Relaxed point defects in Zr4AlC3 (P63/mmc)

Each is one defect in a periodic cell, named by the atoms that it adds and removes. Nearby atoms may have rearranged, and its site needn't be the most stable one. Unless it was free, the lattice is the bulk crystal's, which may come from another functional.

F in place of one C atom (Al14C41FZr56), relaxed in PBEsol:
112
Lattice="-8.281 -2.8686 0 6.6248 -5.7373 0 0 0 25.1184" pbc="T T T"
C -3.301 -5.754 -0.002
C -0.009 -5.752 0.003
C 3.335 -5.738 0.003
F -8.278 -2.867 0.002
C -4.986 -2.865 -0.002
C -1.642 -2.851 -0.001
C 1.65 -2.849 0.003
Zr 1.651 -6.694 1.31
Zr -3.31 -3.823 1.31
Zr 0.004 -3.815 1.31
Zr 3.321 -3.829 1.31
Zr -1.654 -6.596 1.372
Zr -6.539 -3.871 1.372
Zr -1.736 -1.003 1.373
C -0.007 -7.655 2.741
C -4.97 -4.775 2.735
C -1.655 -4.785 2.736
C 4.982 -4.785 2.741
C -3.304 -1.909 2.736
C 0.002 -1.899 2.741
C 1.659 -4.78 2.761
Zr -3.33 -5.73 3.93
Zr 0.014 -5.734 3.931
Zr 3.308 -5.727 3.932
Zr -8.278 -2.867 3.912
Zr -4.951 -2.853 3.93
Zr -1.648 -2.887 3.93
Zr 1.654 -2.877 3.931
Al -1.657 -6.687 6.275
Al 1.66 -6.69 6.283
Al -6.616 -3.824 6.275
Al -3.311 -3.824 6.281
Al 0.004 -3.828 6.283
Al 3.31 -3.823 6.283
Al -1.657 -0.96 6.275
Zr -3.311 -5.736 8.646
Zr 0.002 -5.737 8.647
Zr 3.315 -5.736 8.646
Zr -8.279 -2.868 8.647
Zr -4.966 -2.868 8.647
Zr -1.655 -2.868 8.646
Zr 1.658 -2.867 8.647
C 0.002 -7.649 9.803
C -4.967 -4.78 9.804
C -1.655 -4.78 9.804
C 1.658 -4.78 9.803
C 4.971 -4.78 9.802
C -3.31 -1.912 9.803
C 0.001 -1.911 9.802
Zr -1.655 -6.692 11.258
Zr 1.658 -6.692 11.258
Zr -6.623 -3.824 11.258
Zr -3.311 -3.824 11.258
Zr 0.002 -3.824 11.258
Zr 3.314 -3.824 11.258
Zr -1.655 -0.955 11.258
C -3.311 -5.737 12.56
C 0.002 -5.737 12.56
C 3.314 -5.736 12.56
C -8.279 -2.868 12.56
C -4.967 -2.868 12.56
C -1.654 -2.867 12.56
C 1.658 -2.867 12.56
Zr 0.002 -7.648 13.861
Zr -4.967 -4.78 13.862
Zr -1.654 -4.78 13.862
Zr 1.658 -4.78 13.862
Zr 4.97 -4.78 13.861
Zr -3.311 -1.912 13.862
Zr 0.002 -1.912 13.861
C -1.654 -6.693 15.317
C 1.658 -6.692 15.316
C -6.623 -3.824 15.317
C -3.311 -3.824 15.317
C 0.002 -3.824 15.316
C 3.314 -3.824 15.316
C -1.655 -0.955 15.317
Zr -3.31 -5.737 16.473
Zr 0.002 -5.736 16.473
Zr 3.313 -5.736 16.474
Zr -8.279 -2.868 16.473
Zr -4.967 -2.868 16.473
Zr -1.654 -2.867 16.473
Zr 1.658 -2.868 16.474
Al 0.005 -7.643 18.845
Al -4.963 -4.78 18.837
Al -1.655 -4.776 18.837
Al 1.658 -4.78 18.839
Al 4.966 -4.78 18.844
Al -3.313 -1.915 18.837
Al 0.005 -1.916 18.844
Zr 3.3 -5.75 21.19
Zr -3.305 -5.725 21.188
Zr -0.002 -5.716 21.19
Zr -8.278 -2.867 21.209
Zr -4.959 -2.876 21.189
Zr -1.665 -2.868 21.189
Zr 1.679 -2.873 21.19
C -1.653 -6.703 22.379
C 1.653 -6.693 22.385
C -6.633 -3.818 22.379
C -3.31 -3.823 22.359
C 0.004 -3.817 22.385
C 3.319 -3.828 22.384
C -1.644 -0.948 22.379
Zr 0.085 -7.6 23.748
Zr 4.888 -4.732 23.747
Zr 0.003 -2.006 23.748
Zr -4.972 -4.774 23.81
Zr -1.655 -4.787 23.81
Zr 1.659 -4.779 23.81
Zr -3.302 -1.908 23.81
